Relaxed point defects in CdIn4As4Se (R3m)

Each is one defect in a periodic cell, named by the atoms that it adds and removes. Nearby atoms may have rearranged, and its site needn't be the most stable one. Unless it was free, the lattice is the bulk crystal's, which may come from another functional.

One interstitial Be atom (As64BeCd16In64Se16, charge +2), loosely relaxed in r2SCAN+rVV10:
161
Lattice="-17.1973 0 0 -8.5987 -14.8933 0 -8.5987 4.9644 17.6174" pbc="T T T"
Be -23.681 -13.645 2.492
As -19.286 -11.123 2.541
As -10.828 -11.13 2.539
As -15.05 -3.802 2.542
As -23.649 -11.345 2.57
As -15.059 -11.165 2.574
As -21.508 -7.467 2.573
As -12.913 -7.453 2.576
As -8.613 -7.465 2.569
As -17.201 -7.447 2.576
As -19.336 -3.717 2.572
As -10.774 -3.72 2.569
As -6.457 -3.723 2.566
As -8.628 0.011 2.571
As -4.296 0.011 2.571
As -17.068 0.076 2.572
As -13.047 0.095 2.57
In -21.51 -4.962 3.443
In -8.6 -4.961 3.444
In -6.462 -1.248 3.443
In -17.184 -12.41 3.462
In -12.935 -12.412 3.463
In -23.662 -8.669 3.47
In -19.343 -8.661 3.466
In -15.058 -8.689 3.456
In -10.771 -8.668 3.466
In -17.214 -4.985 3.466
In -12.891 -4.992 3.467
In -19.383 -1.257 3.478
In -10.744 -1.257 3.47
In -25.98 -12.319 3.571
In -21.333 -12.313 3.572
In -15.049 -1.433 3.568
As -17.2 -12.406 6.102
As -12.911 -12.408 6.103
As -23.653 -8.718 6.103
As -19.346 -8.683 6.104
As -15.055 -8.688 6.098
As -10.761 -8.688 6.105
As -21.499 -4.966 6.086
As -17.2 -4.971 6.104
As -12.904 -4.973 6.105
As -8.608 -4.968 6.086
As -19.329 -1.228 6.108
As -10.776 -1.228 6.103
As -6.456 -1.238 6.085
As -25.818 -12.403 6.172
As -21.487 -12.402 6.174
As -15.049 -1.26 6.17
In -23.651 -6.208 6.941
In -21.503 -2.482 6.944
In -8.605 -2.484 6.943
In -25.819 -9.906 7
In -21.484 -9.904 6.999
In -17.198 -9.926 6.97
In -12.911 -9.927 6.97
In -19.354 -6.202 6.966
In -15.053 -6.214 6.97
In -10.752 -6.207 6.967
In -17.211 -2.509 6.999
In -12.887 -2.511 7.001
In -19.384 1.244 7.001
In -15.053 1.24 6.971
In -10.724 1.243 6.999
In -6.457 1.239 6.964
As -25.801 -9.925 9.634
As -21.499 -9.924 9.633
As -17.201 -9.929 9.611
As -12.904 -9.93 9.611
As -23.649 -6.214 9.59
As -19.355 -6.201 9.607
As -15.052 -6.209 9.612
As -10.747 -6.205 9.608
As -21.495 -2.479 9.593
As -17.203 -2.485 9.632
As -12.898 -2.487 9.634
As -8.607 -2.482 9.592
As -19.356 1.239 9.634
As -15.052 1.241 9.612
As -10.748 1.238 9.633
As -6.454 1.233 9.606
In -23.649 -3.726 10.44
In -27.956 -11.167 10.478
In -23.649 -11.171 10.478
In -19.345 -11.168 10.477
In -15.052 -11.18 10.461
In -25.797 -7.439 10.479
In -21.501 -7.438 10.479
In -17.207 -7.445 10.462
In -12.896 -7.445 10.462
In -19.357 -3.725 10.479
In -15.051 -3.733 10.478
In -10.744 -3.728 10.479
In -21.508 -0.006 10.48
In -17.2 0.001 10.478
In -12.903 -0.001 10.477
In -8.597 -0.008 10.479
As -27.947 -11.17 13.125
As -23.649 -11.171 13.124
As -19.351 -11.173 13.125
As -15.051 -11.183 13.109
As -25.797 -7.444 13.127
As -21.501 -7.445 13.127
As -17.212 -7.442 13.11
As -12.893 -7.443 13.11
As -23.649 -3.725 13.095
As -19.353 -3.724 13.127
As -15.052 -3.723 13.125
As -10.75 -3.726 13.127
As -21.502 -0.002 13.128
As -17.2 0.001 13.125
As -12.902 -0.001 13.124
As -8.601 -0.004 13.127
In -15.053 -8.689 13.892
In -27.947 -8.689 13.957
In -23.649 -8.69 13.962
In -19.351 -8.692 13.958
In -25.791 -4.96 13.959
In -21.506 -4.961 13.959
In -17.199 -4.964 13.959
In -12.903 -4.965 13.958
In -23.649 -1.251 13.958
In -19.349 -1.241 13.961
In -15.051 -1.241 13.962
In -10.753 -1.243 13.962
In -21.497 2.483 13.959
In -17.198 2.481 13.963
In -12.902 2.479 13.963
In -8.603 2.48 13.959
Se -32.251 -8.69 16.519
Se -27.951 -8.687 16.586
Se -23.653 -8.687 16.586
Se -19.353 -8.697 16.588
Se -30.111 -4.961 16.588
Se -25.797 -4.956 16.58
Se -21.511 -4.96 16.58
Se -17.2 -4.964 16.589
Se -27.956 -1.24 16.586
Se -23.653 -1.246 16.579
Se -19.355 -1.24 16.585
Se -15.057 -1.24 16.583
Se -25.806 2.485 16.589
Se -21.497 2.492 16.589
Se -17.204 2.485 16.583
Se -12.907 2.48 16.583
Cd -30.108 -9.918 17.549
Cd -17.194 -9.926 17.546
Cd -15.057 -6.221 17.544
Cd -25.798 -9.933 17.594
Cd -27.954 -6.2 17.559
Cd -23.657 -6.207 17.599
Cd -19.359 -6.209 17.557
Cd -25.806 -2.478 17.6
Cd -21.504 -2.481 17.6
Cd -17.206 -2.475 17.591
Cd -12.91 -2.473 17.595
Cd -23.65 1.241 17.561
Cd -19.346 1.238 17.591
Cd -15.058 1.24 17.59
Cd -10.765 1.237 17.594
Cd -12.914 4.955 17.593

One interstitial S atom (As28Cd7In28SSe7, charge -2), relaxed in r2SCAN+rVV10:
71
Lattice="-8.5987 -7.4467 0 2.1497 -11.17 0 0 -2.4822 17.6174" pbc="T T T"
Cd 2.015 -11.241 0.026
Cd -6.446 -11.031 0.016
Cd -1.967 -11.038 0.024
Cd -4.322 -7.662 0.03
Cd -0.192 -7.337 0.028
Cd -2.061 -3.802 0.014
As -6.485 -18.628 2.622
As -4.305 -14.892 2.562
As -6.449 -11.125 2.612
As -2.144 -11.129 2.618
As -4.289 -7.464 2.623
As -0.038 -7.46 2.621
As -2.132 -3.739 2.613
In -6.452 -16.141 3.431
In -4.292 -12.406 3.409
In -4.293 -4.977 3.432
In 0.027 -4.979 3.446
In -0.018 -12.432 3.471
In -6.454 -8.668 3.489
In -2.155 -8.69 3.543
As -6.448 -16.13 6.089
As -4.299 -12.425 6.067
As -0.001 -12.408 6.111
As -6.459 -8.672 6.132
As -4.306 -4.966 6.088
As 0.008 -4.963 6.084
As -2.171 -8.683 6.165
In -4.295 -17.367 7.009
In -6.446 -13.656 6.964
In -2.138 -13.661 6.96
In -4.317 -9.968 6.97
In 0.006 -9.927 6.967
In -2.136 -6.189 6.97
In 0.001 -2.501 6.971
As -4.297 -17.372 9.636
As -6.46 -13.636 9.597
As -2.129 -13.649 9.589
As -4.312 -9.964 9.596
As -0.008 -9.914 9.594
As -2.12 -6.2 9.597
As -0.016 -2.51 9.601
In -4.253 -7.48 10.436
In -6.47 -18.648 10.454
In -4.291 -14.861 10.461
In -6.457 -11.173 10.529
In -2.139 -11.179 10.483
In 0.022 -7.455 10.521
In -2.153 -3.744 10.526
As -6.552 -18.664 13.047
As -4.219 -7.494 13.028
As -4.288 -14.777 13.05
As -2.146 -11.155 13.12
As -6.497 -11.04 13.165
As 0.126 -7.46 13.162
As -2.233 -3.823 13.16
In -0.03 -12.501 13.893
In -4.344 -12.342 13.887
In -2.069 -8.662 13.897
In 0.008 -4.967 13.936
In -6.31 -16.206 14.115
In -2.266 -16.215 14.118
In -6.457 -8.54 14.11
S -4.285 -17.383 15.133
Se -4.217 -12.538 16.532
Se 0.071 -12.258 16.533
Se -2.327 -8.707 16.537
Se -0.013 -4.973 16.561
Se -6.726 -15.959 16.773
Se -1.868 -15.964 16.775
Se -6.488 -9.018 16.77
Cd -4.312 -17.387 17.601

One interstitial S atom (As28Cd7In28SSe7), loosely relaxed in r2SCAN+rVV10:
71
Lattice="-8.5987 -7.4467 0 2.1497 -11.17 0 0 -2.4822 17.6174" pbc="T T T"
Cd -6.36 -11.008 0.045
Cd -2.121 -3.646 0.015
Cd -8.39 -7.43 0.061
S -5.426 -7.542 1.37
As -2.236 -11.207 2.549
As -4.326 -14.931 2.582
As -6.495 -11.19 2.628
As -0.012 -7.458 2.579
As -2.184 -3.73 2.6
As 2.057 -11.204 2.653
As -4.378 -7.473 3.349
In -6.466 -16.171 3.464
In -4.353 -12.464 3.464
In -0.093 -12.423 3.474
In -2.093 -8.773 3.46
In -0.04 -4.993 3.459
In -4.317 -4.867 3.591
In -6.668 -8.82 3.698
As -6.495 -16.128 6.104
As -4.343 -12.409 6.109
As -0.075 -12.408 6.129
As -2.188 -8.7 6.121
As -0.062 -4.967 6.107
As -4.347 -4.902 6.226
As -6.59 -8.743 6.316
In -6.492 -13.653 6.945
In -4.348 -17.381 6.971
In -4.34 -9.943 6.977
In -0.033 -9.931 6.972
In -2.189 -6.221 6.971
In -2.201 -13.609 7.065
In -0.142 -2.538 7.082
As -4.339 -17.381 9.609
As -6.473 -13.64 9.582
As -4.325 -9.928 9.623
As -0.046 -9.899 9.602
As -2.172 -6.19 9.614
As -2.192 -13.623 9.693
As -0.083 -2.495 9.701
In -6.505 -18.598 10.443
In -4.312 -7.442 10.442
In -4.341 -14.916 10.452
In -6.478 -11.178 10.453
In -2.165 -11.145 10.513
In -0.006 -7.427 10.458
In -2.212 -3.745 10.544
As -6.524 -18.566 13.073
As -4.318 -14.934 13.089
As -6.454 -11.168 13.087
As -2.139 -11.153 13.148
As -4.298 -7.43 13.079
As 0.029 -7.407 13.101
As -0.02 -14.895 13.183
In -6.503 -8.652 13.777
In -4.292 -12.456 13.859
In -2.117 -8.653 13.894
In -2.164 -16.151 13.984
In -6.453 -16.128 14.016
In 0.007 -12.418 14.009
In 0.015 -4.949 13.987
Se -6.473 -8.587 16.344
Se -4.2 -12.47 16.452
Se -1.934 -8.571 16.512
Se -2.141 -16.137 16.598
Se -6.393 -16.034 16.628
Se 0.113 -12.428 16.626
Se 0.047 -4.922 16.608
Cd -4.115 -9.854 16.955
Cd -4.283 -17.402 17.601
Cd -2.064 -13.642 17.577
Cd 0.124 -9.948 17.607

One interstitial S atom (As28Cd7In28SSe7, charge +2), loosely relaxed in r2SCAN+rVV10:
71
Lattice="-8.5987 -7.4467 0 2.1497 -11.17 0 0 -2.4822 17.6174" pbc="T T T"
Cd -4.203 -7.487 0.009
As -3.977 -14.883 2.312
As -6.275 -18.546 2.451
As -6.405 -11.263 2.541
As -0.223 -7.408 2.511
As -1.866 -3.487 2.541
As -2.224 -11.249 2.568
As -4.311 -7.363 2.596
S -4.895 -16.783 3.245
In -3.935 -4.859 3.414
In -6.357 -8.82 3.456
In -2.303 -8.77 3.463
In 0.062 -4.956 3.531
In -4.337 -12.521 3.557
In -0.022 -12.219 3.582
In 1.428 -8.585 4.018
As -4.295 -4.939 6.038
As -6.478 -8.71 6.076
As -2.196 -8.714 6.111
As -0.043 -4.974 6.144
As -4.345 -12.471 6.167
As -0.022 -12.387 6.187
As -6.602 -16.166 6.489
In -4.278 -17.395 6.886
In -2.161 -13.686 7.011
In -4.333 -9.961 6.98
In -2.197 -6.238 6.982
In -0.006 -2.491 6.992
In -6.513 -13.61 7.109
In -0.18 -9.994 7.217
As -4.284 -17.385 9.554
As -2.156 -13.662 9.641
As -4.306 -9.941 9.616
As -2.158 -6.211 9.61
As 0.008 -2.487 9.62
As -6.46 -13.656 9.715
As -0.056 -9.965 9.801
In -6.411 -18.631 10.462
In -4.286 -14.937 10.477
In -6.439 -11.17 10.501
In -4.295 -7.463 10.462
In -0.024 -7.453 10.517
In -2.135 -3.735 10.46
In -2.211 -11.217 10.567
As -6.42 -18.632 13.111
As -4.285 -14.915 13.123
As -6.423 -11.179 13.133
As -4.271 -7.453 13.106
As -2.118 -3.729 13.098
As -2.167 -11.184 13.196
As -0.003 -7.449 13.157
In -6.436 -16.16 13.92
In -2.107 -16.145 13.906
In 0.024 -12.43 13.916
In -6.407 -8.704 13.917
In 0.032 -4.971 13.947
In -4.296 -12.455 13.986
In -2.137 -8.701 13.994
Se -2.044 -16.128 16.531
Se -6.339 -8.74 16.539
Se -6.413 -16.148 16.557
Se -4.265 -12.431 16.609
Se 0.012 -12.446 16.559
Se -2.086 -8.688 16.627
Se 0.07 -4.959 16.572
Cd -4.216 -17.404 17.31
Cd -8.537 -9.899 17.424
Cd 0.086 -9.987 17.523
Cd -6.403 -13.676 17.564
Cd -2.126 -13.683 17.583
Cd -2.072 -6.202 17.565

One interstitial S atom (As28Cd7In28SSe7, charge -1, atomic moments summing to 0.6 μB), relaxed in r2SCAN+rVV10:
71
Lattice="-8.5987 -7.4467 0 2.1497 -11.17 0 0 -2.4822 17.6174" pbc="T T T"
Cd -6.391 -11.11 0.016
Cd -4.275 -7.629 0.043
Cd -0.063 -7.409 0.016
Cd -0.084 -0.117 0.04
Cd -1.989 -11.059 0.052
Cd -2.038 -3.794 0.05
As -6.475 -18.629 2.627
As -4.296 -14.885 2.564
As -6.452 -11.148 2.609
As -2.144 -11.13 2.636
As -4.29 -7.458 2.63
As -0.017 -7.448 2.612
As -2.138 -3.733 2.636
In -6.441 -16.14 3.431
In -4.29 -12.407 3.432
In -4.298 -4.975 3.447
In -0.011 -12.423 3.48
In -6.449 -8.681 3.48
In -2.146 -8.679 3.528
In 0.018 -4.976 3.464
As -6.448 -16.126 6.087
As -4.306 -12.412 6.089
As 0 -12.401 6.116
As -6.459 -8.677 6.125
As -4.314 -4.958 6.1
As -0.007 -4.968 6.102
As -2.167 -8.675 6.155
In -4.301 -17.373 6.992
In -6.452 -13.655 6.962
In -2.141 -13.649 6.954
In -4.312 -9.947 6.979
In 0.005 -9.92 6.958
In -2.157 -6.192 6.982
In 0 -2.499 6.962
As -4.326 -17.359 9.628
As -6.483 -13.632 9.597
As -2.136 -13.632 9.585
As -4.323 -9.935 9.622
As -0.022 -9.91 9.589
As -2.166 -6.203 9.624
As -0.022 -2.512 9.593
In -6.489 -18.651 10.425
In -4.301 -14.845 10.424
In -6.465 -11.171 10.513
In -2.15 -11.166 10.48
In -4.315 -7.452 10.479
In -0.007 -7.453 10.498
In -2.164 -3.734 10.507
As -6.583 -18.672 13.025
As -4.295 -14.747 13.022
As -2.187 -11.132 13.122
As -4.292 -7.46 13.12
As 0.041 -7.451 13.14
As -2.219 -3.774 13.149
As -6.52 -11.074 13.154
In -0.074 -12.457 13.917
In -4.361 -12.334 13.914
In -0.016 -4.971 13.95
In -6.349 -16.18 13.958
In -2.119 -8.664 13.967
In -2.24 -16.118 14.107
In -6.541 -8.606 14.111
S -4.298 -17.365 15.066
Se -4.209 -12.515 16.546
Se 0.086 -12.33 16.55
Se -2.224 -8.722 16.595
Se 0.036 -5.027 16.57
Se -6.563 -16.052 16.668
Se -1.865 -15.988 16.764
Se -6.46 -8.988 16.766
Cd -4.176 -17.439 17.597

One interstitial S atom (As28Cd7In28SSe7, charge +1, atomic moments summing to 0.6 μB), loosely relaxed in r2SCAN+rVV10:
71
Lattice="-8.5987 -7.4467 0 2.1497 -11.17 0 0 -2.4822 17.6174" pbc="T T T"
Cd -6.444 -18.591 0.032
Cd -2.135 -11.152 -0.001
Cd 0.041 -7.491 0.007
Cd -4.278 -7.432 0.002
As -3.648 -14.37 2.196
S -4.56 -16.374 2.622
As 1.985 -11.355 2.619
As -6.499 -11.158 2.588
As -2.187 -11.193 2.595
As -4.282 -7.575 2.594
As -0.006 -7.454 2.605
As -2.125 -3.798 2.557
In -0.148 -12.545 3.515
In -6.506 -8.683 3.484
In -2.119 -8.744 3.481
In -4.123 -5.156 3.55
In 0.017 -4.987 3.512
In -4.373 -12.271 3.598
In -6.821 -16.411 3.705
As -0.047 -12.431 6.143
As -6.475 -8.709 6.113
As -2.174 -8.715 6.127
As -4.346 -4.977 6.149
As -0.052 -4.973 6.14
As -4.346 -12.443 6.195
As -6.522 -16.17 6.265
In -4.326 -17.428 7.002
In -6.515 -13.66 7.026
In -2.165 -13.677 7.022
In -4.32 -9.944 6.997
In -2.183 -6.247 7.002
In -0.021 -2.493 6.977
In -0.075 -9.981 7.082
As -4.305 -17.395 9.642
As -4.31 -9.947 9.636
As -2.165 -6.225 9.637
As 0.011 -2.483 9.61
As -6.475 -13.667 9.658
As -2.169 -13.675 9.653
As -0.027 -9.966 9.703
In -2.124 -3.735 10.444
In -6.44 -18.644 10.51
In -4.317 -14.922 10.493
In -6.451 -11.187 10.502
In -2.177 -11.209 10.53
In -4.301 -7.481 10.504
In -0.015 -7.474 10.509
As -4.299 -14.905 13.134
As -6.435 -11.179 13.149
As -4.283 -7.466 13.144
As -2.086 -3.707 13.076
As -6.429 -18.632 13.156
As -2.153 -11.187 13.17
As 0.001 -7.453 13.155
In -2.082 -16.124 13.837
In -6.44 -16.156 13.967
In -4.291 -12.441 13.993
In 0.017 -12.427 13.972
In -6.424 -8.712 14.001
In -2.131 -8.711 13.999
In 0.026 -4.98 13.99
Se -1.961 -16.034 16.434
Se -6.444 -16.123 16.598
Se -4.289 -12.402 16.613
Se 0.019 -12.418 16.598
Se -6.433 -8.665 16.626
Se -2.111 -8.706 16.622
Se 0.04 -4.937 16.609
Cd -4.146 -17.253 17.246
Cd -6.423 -13.647 17.612
Cd -2.103 -6.214 17.572

One interstitial Al atom (AlAs28Cd7In28Se7, charge +3), relaxed in r2SCAN+rVV10:
71
Lattice="-8.5987 -7.4467 0 2.1497 -11.17 0 0 -2.4822 17.6174" pbc="T T T"
Al -6.452 -6.198 1.687
As -6.353 -18.55 2.549
As -4.312 -15.012 2.548
As -6.465 -11.243 2.536
As -2.151 -11.179 2.5
As -0.067 -7.41 2.54
As -2.088 -3.698 2.541
As -4.387 -7.383 2.571
In -0.064 -12.443 3.491
In -4.284 -12.334 3.497
In -2.093 -8.756 3.488
In 0 -4.979 3.526
In -6.591 -16.064 3.583
In -6.437 -8.849 3.571
In -4.162 -4.888 3.585
As -4.297 -12.449 6.106
As 0.031 -12.375 6.103
As -2.196 -8.679 6.103
As -0.013 -4.965 6.139
As -6.464 -16.123 6.173
As -6.458 -8.694 6.161
As -4.3 -4.952 6.172
In -4.301 -17.381 6.992
In -6.458 -13.642 7.014
In -2.109 -13.634 6.985
In -4.305 -9.969 6.986
In -0.029 -9.913 6.994
In -2.145 -6.218 7.009
In -0.003 -2.499 7.007
As -4.3 -17.376 9.622
As -6.449 -13.644 9.639
As -2.138 -13.643 9.611
As -4.305 -9.944 9.618
As -0.005 -9.925 9.625
As -2.16 -6.218 9.636
As -0.003 -2.48 9.635
In -4.283 -14.896 10.449
In -6.442 -18.622 10.469
In -6.447 -11.173 10.489
In -2.143 -11.177 10.464
In -4.304 -7.471 10.469
In 0.005 -7.453 10.47
In -2.143 -3.738 10.46
As -6.45 -18.602 13.135
As -4.293 -14.882 13.097
As -2.143 -11.167 13.106
As -4.289 -7.45 13.136
As 0.002 -7.444 13.115
As -2.148 -3.726 13.105
As -6.452 -11.179 13.153
In -6.431 -16.12 13.921
In -2.147 -16.133 13.909
In -4.272 -12.416 13.925
In 0.005 -12.428 13.909
In -6.442 -8.695 13.88
In -2.125 -8.706 13.93
In -0.009 -4.981 13.937
Se -2.099 -16.116 16.546
Se -0.022 -12.366 16.546
Se -6.468 -16.091 16.556
Se -4.298 -12.441 16.56
Se -2.106 -8.674 16.562
Se -0.009 -4.988 16.568
Se -6.434 -8.67 16.767
Cd -4.287 -17.166 17.517
Cd 1.993 -13.721 17.507
Cd -2.13 -13.65 17.518
Cd -4.125 -10.021 17.535
Cd -6.452 -13.625 17.562
Cd 0.033 -9.913 17.566
Cd -2.154 -6.221 17.567

One interstitial Al atom (AlAs64Cd16In64Se16, charge +2, atomic moments summing to 0.5 μB), relaxed in r2SCAN+rVV10:
161
Lattice="-17.1973 0 0 -8.5987 -14.8933 0 -8.5987 4.9644 17.6174" pbc="T T T"
Cd -19.33 -11.153 0.002
Cd -15.049 -11.163 0.013
Cd -10.769 -11.153 0.002
Cd -17.196 -7.443 0.013
Cd -12.901 -7.443 0.013
Cd -8.606 -7.408 0.01
Cd -4.294 -7.409 0.01
Cd -15.049 -3.739 0.004
Cd -10.727 -3.734 0.01
Cd -6.45 -3.717 0.017
Cd -2.174 -3.736 0.014
Cd -8.573 -0.004 0.012
Cd -4.33 -0.005 0.014
Al -23.652 -13.642 1.761
As -23.642 -11.222 2.6
As -15.049 -11.158 2.605
As -19.293 -11.133 2.594
As -10.802 -11.132 2.593
As -21.483 -7.441 2.601
As -17.19 -7.445 2.605
As -12.906 -7.444 2.606
As -8.614 -7.442 2.6
As -15.046 -3.775 2.596
As -19.339 -3.728 2.604
As -10.757 -3.731 2.599
As -6.448 -3.717 2.609
As -17.147 0.038 2.597
As -12.946 0.041 2.599
As -8.593 0.016 2.602
As -4.304 0.017 2.605
In -17.171 -12.407 3.495
In -12.925 -12.406 3.495
In -19.333 -8.658 3.494
In -15.048 -8.685 3.486
In -10.763 -8.658 3.496
In -23.646 -8.601 3.497
In -21.503 -4.954 3.481
In -17.21 -4.982 3.494
In -12.884 -4.982 3.497
In -8.59 -4.953 3.481
In -19.416 -1.275 3.504
In -10.678 -1.276 3.5
In -6.448 -1.243 3.481
In -25.927 -12.329 3.583
In -21.364 -12.329 3.585
In -15.046 -1.381 3.582
As -17.19 -12.402 6.133
As -12.904 -12.401 6.133
As -23.647 -8.693 6.129
As -19.34 -8.679 6.133
As -15.048 -8.683 6.129
As -10.755 -8.678 6.134
As -21.495 -4.96 6.118
As -17.196 -4.967 6.133
As -12.897 -4.968 6.135
As -8.598 -4.96 6.118
As -19.341 -1.233 6.135
As -10.756 -1.233 6.131
As -6.448 -1.232 6.119
As -25.807 -12.399 6.188
As -21.487 -12.4 6.189
As -15.047 -1.247 6.187
In -25.807 -9.897 7.014
In -21.486 -9.897 7.012
In -17.192 -9.921 7
In -12.903 -9.921 7
In -23.645 -6.195 6.979
In -19.35 -6.198 6.997
In -15.047 -6.207 7
In -10.743 -6.198 6.998
In -21.503 -2.481 6.981
In -17.214 -2.5 7.013
In -12.88 -2.5 7.014
In -8.592 -2.479 6.979
In -19.375 1.242 7.014
In -15.048 1.247 7.007
In -10.72 1.242 7.012
In -6.447 1.244 6.999
As -21.495 -9.921 9.649
As -17.195 -9.924 9.644
As -12.899 -9.923 9.644
As -23.645 -6.203 9.623
As -19.346 -6.201 9.638
As -15.047 -6.204 9.643
As -10.746 -6.201 9.639
As -21.495 -2.478 9.624
As -17.199 -2.48 9.649
As -12.894 -2.48 9.649
As -8.598 -2.478 9.623
As -19.348 1.245 9.65
As -15.046 1.246 9.644
As -10.744 1.243 9.648
As -6.447 1.246 9.64
As -25.796 -9.922 9.65
In -27.948 -11.165 10.501
In -23.645 -11.163 10.505
In -19.344 -11.165 10.499
In -15.047 -11.165 10.502
In -25.791 -7.435 10.496
In -21.498 -7.435 10.495
In -17.197 -7.442 10.499
In -12.896 -7.441 10.499
In -23.645 -3.719 10.478
In -19.354 -3.72 10.495
In -15.047 -3.722 10.499
In -10.738 -3.72 10.495
In -21.5 -0.002 10.495
In -17.198 0.003 10.504
In -12.895 0.003 10.504
In -8.592 -0.002 10.495
As -27.943 -11.168 13.149
As -19.35 -11.168 13.148
As -25.791 -7.438 13.142
As -21.502 -7.438 13.142
As -23.647 -3.72 13.129
As -19.354 -3.714 13.142
As -15.048 -3.715 13.147
As -10.741 -3.716 13.142
As -21.497 -0.002 13.141
As -8.596 -0.002 13.141
As -23.645 -11.166 13.151
As -15.047 -11.163 13.156
As -17.198 -7.442 13.152
As -12.897 -7.442 13.152
As -17.195 0.006 13.151
As -12.897 0.005 13.151
In -27.937 -8.682 13.963
In -23.646 -8.683 13.985
In -19.355 -8.683 13.964
In -15.047 -8.679 13.98
In -25.79 -4.957 13.983
In -21.502 -4.956 13.981
In -17.202 -4.952 13.962
In -12.893 -4.952 13.961
In -23.645 -1.244 13.981
In -19.346 -1.235 13.984
In -15.046 -1.233 13.991
In -10.747 -1.236 13.985
In -21.494 2.48 13.964
In -17.194 2.486 13.992
In -12.9 2.486 13.993
In -8.601 2.48 13.964
Se -27.907 -8.663 16.596
Se -23.647 -8.673 16.605
Se -19.39 -8.663 16.597
Se -25.789 -4.953 16.604
Se -21.506 -4.953 16.603
Se -30.061 -4.929 16.594
Se -17.234 -4.928 16.595
Se -27.937 -1.237 16.604
Se -23.647 -1.242 16.603
Se -19.357 -1.236 16.604
Se -15.048 -1.23 16.612
Se -25.802 2.446 16.597
Se -21.493 2.448 16.597
Se -17.195 2.488 16.612
Se -12.901 2.488 16.613
Se -32.247 -8.678 16.729
Cd -15.049 -6.025 17.558
Cd -21.355 4.889 17.56
Cd -8.747 4.886 17.56

One interstitial B atom (As28BCd7In28Se7, charge -1), loosely relaxed in r2SCAN+rVV10:
71
Lattice="-8.5987 -7.4467 0 2.1497 -11.17 0 0 -2.4822 17.6174" pbc="T T T"
Cd -6.459 -11.171 0.012
Cd -4.297 -7.47 0.036
Cd 2.077 -11.216 0.093
Cd 0.08 -7.504 0.077
As -4.313 -14.854 2.541
As -2.156 -3.654 2.544
As -2.165 -11.157 2.592
As -6.434 -11.145 2.615
As -4.291 -7.409 2.636
As -6.476 -18.61 2.686
As 0.001 -7.428 2.663
In -4.292 -4.901 3.404
In -0.015 -4.917 3.424
In -6.425 -16.111 3.471
In -4.287 -12.42 3.498
In -0.034 -12.398 3.53
In -6.428 -8.669 3.472
In -2.15 -8.691 3.485
As -4.296 -4.838 6.036
As -6.456 -16.057 6.122
As -6.419 -8.597 6.124
As -0.034 -4.871 6.084
As -4.312 -12.372 6.157
As -0.012 -12.348 6.181
As -2.148 -8.636 6.156
In -4.259 -17.264 6.923
In -2.187 -6.127 6.937
In -6.502 -13.576 6.984
In -4.297 -9.883 7.003
In 0.024 -9.871 7.025
In 0.039 -2.403 6.968
In -2.147 -13.594 7.08
As -4.038 -16.95 9.532
As -6.818 -13.576 9.623
As -4.247 -10.322 9.624
As -8.388 -9.622 9.597
As -2.462 -5.885 9.566
As -2.108 -13.659 9.716
As 0.103 -9.831 9.679
B -4.338 -6.065 10.403
In -6.145 -18.32 10.529
In -4.546 -14.566 10.488
In -1.936 -11.235 10.55
In -0.396 -7.376 10.519
In -1.888 -3.455 10.479
In -6.532 -11.181 10.594
In -4.322 -8.197 11.017
In -2.154 -16.385 12.567
As -4.312 -14.907 13.105
As -2.124 -3.77 13.097
As -6.399 -18.644 13.178
As -6.456 -11.243 13.242
As -2.102 -11.214 13.201
As -0.059 -7.512 13.172
As -4.287 -7.679 13.594
In -6.435 -16.155 13.984
In -4.247 -12.476 14.03
In 0.037 -12.495 14
In -0.029 -5.046 14.024
In -6.515 -8.812 14.213
In -2.059 -8.817 14.241
Se -2.164 -16.115 16.255
Se -6.44 -16.136 16.611
Se -4.278 -12.428 16.648
Se -0.024 -12.44 16.63
Se -0.031 -4.984 16.643
Se -6.515 -8.693 16.807
Se -2.083 -8.687 16.825
Cd -4.133 -17.239 17.55
Cd -2.151 -13.872 17.598
Cd -2.35 -6.065 17.56

One interstitial B atom (As28BCd7In28Se7, atomic moments summing to 0.6 μB), loosely relaxed in r2SCAN+rVV10:
71
Lattice="-8.5987 -7.4467 0 2.1497 -11.17 0 0 -2.4822 17.6174" pbc="T T T"
Cd -6.489 -11.127 0.023
Cd -0.041 -7.396 0.016
Cd -4.345 -14.842 0.061
Cd 2.021 -11.194 0.095
Cd -2.201 -11.084 0.07
Cd -4.346 -7.437 0.058
Cd -2.222 -3.655 0.067
As -4.354 -14.867 2.64
As -6.476 -11.114 2.614
As -4.339 -7.399 2.647
As -0.045 -7.395 2.609
As -6.523 -18.579 2.674
As -2.19 -11.121 2.654
As -2.194 -3.687 2.655
In -6.503 -16.097 3.499
In -4.332 -12.395 3.46
In -0.052 -12.392 3.53
In -6.495 -8.644 3.48
In -2.177 -8.646 3.488
In -4.339 -4.926 3.505
In -0.007 -4.926 3.47
As -6.5 -16.085 6.146
As -4.326 -12.435 6.091
As -6.496 -8.652 6.126
As -2.176 -8.648 6.128
As -0.009 -4.92 6.115
As -0.038 -12.385 6.171
As -4.343 -4.939 6.152
In -4.329 -9.956 6.861
In -2.149 -6.166 6.947
In -4.352 -17.348 6.99
In -6.47 -13.615 7.025
In -2.174 -13.642 7.017
In -0.028 -9.906 7.003
In -0.024 -2.463 7.009
As -4.332 -9.993 9.468
As -4.34 -17.326 9.647
As -0.007 -9.903 9.649
As -2.099 -6.128 9.59
As -6.464 -13.593 9.678
As -2.172 -13.615 9.661
As -0.02 -2.462 9.662
In -4.261 -7.448 10.117
In -6.459 -18.618 10.532
In -4.308 -14.852 10.538
In -2.161 -11.133 10.506
In 0.008 -7.437 10.499
In -2.172 -3.687 10.542
In -6.456 -11.113 10.578
As -4.098 -8.568 12.543
As 0.043 -7.396 13.149
As -6.53 -18.601 13.178
As -4.332 -14.802 13.18
As -2.076 -11.271 13.172
As -6.502 -11.022 13.24
As -2.216 -3.838 13.188
B -4.717 -7.126 13.613
In -6.433 -16.118 13.999
In 0.015 -12.553 14.021
In -4.337 -12.322 13.995
In 0.018 -4.936 14.016
In -2.266 -16.154 14.09
In -1.919 -8.808 14.059
In -6.531 -8.515 14.209
Se -6.492 -16.091 16.621
Se -4.346 -12.364 16.626
Se -0.048 -12.366 16.636
Se -2.223 -8.625 16.633
Se -0.064 -4.95 16.642
Se -2.212 -16.033 16.715
Se -6.556 -8.681 16.8
